Relaxed crystal structures

Ba3Ga2O5Cl2 (I4/mmm), relaxed in r2SCAN+rVV10:
{"group": "I4/mmm", "cell": {"a": 3.997, "c": 25.194}, "sites": [["Ba", "2b", 0, 0, 0.5], ["Ba", "4e", 0, 0, 0.3429], ["Ga", "4e", 0, 0, 0.0741], ["O", "2a", 0, 0, 0], ["O", "8g", 0, 0.5, 0.086], ["Cl", "4e", 0, 0, 0.2062]]}

Ba2GaO3Cl (P4/nmm), relaxed in r2SCAN+rVV10:
{"group": "P4/nmm", "origin": 2, "cell": {"a": 4.006, "c": 15.21}, "sites": [["Ba", "2c", 0.75, 0.75, 0.0948], ["Ba", "2c", 0.75, 0.75, 0.3467], ["Ga", "2c", 0.25, 0.25, 0.2043], ["O", "2c", 0.25, 0.25, 0.0815], ["O", "4f", 0.75, 0.25, 0.228], ["Cl", "2c", 0.25, 0.25, 0.428]]}

Ra2GaO3Cl (P4/nmm), relaxed in r2SCAN:
{"group": "P4/nmm", "origin": 2, "cell": {"a": 4.094, "c": 15.892}, "sites": [["Ra", "2c", 0.75, 0.75, 0.0948], ["Ra", "2c", 0.75, 0.75, 0.3454], ["Ga", "2c", 0.25, 0.25, 0.2027], ["O", "2c", 0.25, 0.25, 0.0856], ["O", "4f", 0.75, 0.25, 0.2257], ["Cl", "2c", 0.25, 0.25, 0.4283]]}

Ba2GaO3Cl (P4/nmm), relaxed in r2SCAN:
{"group": "P4/nmm", "origin": 2, "cell": {"a": 4.021, "c": 15.369}, "sites": [["Ba", "2c", 0.75, 0.75, 0.0945], ["Ba", "2c", 0.75, 0.75, 0.3446], ["Ga", "2c", 0.25, 0.25, 0.2028], ["O", "2c", 0.25, 0.25, 0.0813], ["O", "4f", 0.75, 0.25, 0.2266], ["Cl", "2c", 0.25, 0.25, 0.4259]]}

Ra3In2O5Cl2 (I4/mmm), relaxed in r2SCAN+rVV10:
{"group": "I4/mmm", "cell": {"a": 4.29, "c": 25.542}, "sites": [["Ra", "2b", 0, 0, 0.5], ["Ra", "4e", 0, 0, 0.339], ["In", "4e", 0, 0, 0.0809], ["O", "2a", 0, 0, 0], ["O", "8g", 0, 0.5, 0.0917], ["Cl", "4e", 0, 0, 0.2052]]}
